Relaxed crystal structures

LiMg2Pd (Fm-3m), relaxed in r2SCAN:
{"group": "Fm-3m", "cell": {"a": 6.447}, "sites": [["Pd", "4a", 0, 0, 0], ["Mg", "8c", 0.25, 0.25, 0.25], ["Li", "4b", 0.5, 0.5, 0.5]]}

Li2MgPd (Fm-3m), relaxed in r2SCAN:
{"group": "Fm-3m", "cell": {"a": 6.239}, "sites": [["Pd", "4a", 0, 0, 0], ["Li", "8c", 0.25, 0.25, 0.25], ["Mg", "4b", 0.5, 0.5, 0.5]]}

Mg3Pd (Fm-3m), relaxed in r2SCAN:
{"group": "Fm-3m", "cell": {"a": 6.603}, "sites": [["Pd", "4a", 0, 0, 0], ["Mg", "8c", 0.25, 0.25, 0.25], ["Mg", "4b", 0.5, 0.5, 0.5]]}

Mg2PdZn (Fm-3m), relaxed in PBEsol:
{"group": "Fm-3m", "cell": {"a": 6.372}, "sites": [["Pd", "4a", 0, 0, 0], ["Mg", "8c", 0.25, 0.25, 0.25], ["Zn", "4b", 0.5, 0.5, 0.5]]}

Pd2InAl (Fm-3m), relaxed in PBEsol:
{"group": "Fm-3m", "cell": {"a": 6.306}, "sites": [["Al", "4a", 0, 0, 0], ["Pd", "8c", 0.25, 0.25, 0.25], ["In", "4b", 0.5, 0.5, 0.5]]}

MgPd2Sn (P63/mmc), relaxed in r2SCAN:
{"group": "P6_3/mmc", "cell": {"a": 4.466, "c": 8.428}, "sites": [["Sn", "2a", 0, 0, 0], ["Mg", "2c", "1/3", "2/3", 0.25], ["Pd", "4f", "1/3", "2/3", 0.5851]]}

MgPd2Sn (I4/mmm), relaxed in r2SCAN:
{"group": "I4/mmm", "cell": {"a": 4.513, "c": 13.152}, "sites": [["Mg", "4e", 0, 0, 0.1234], ["Sn", "4e", 0, 0, 0.3736], ["Pd", "4c", 0, 0.5, 0], ["Pd", "4d", 0, 0.5, 0.25]]}
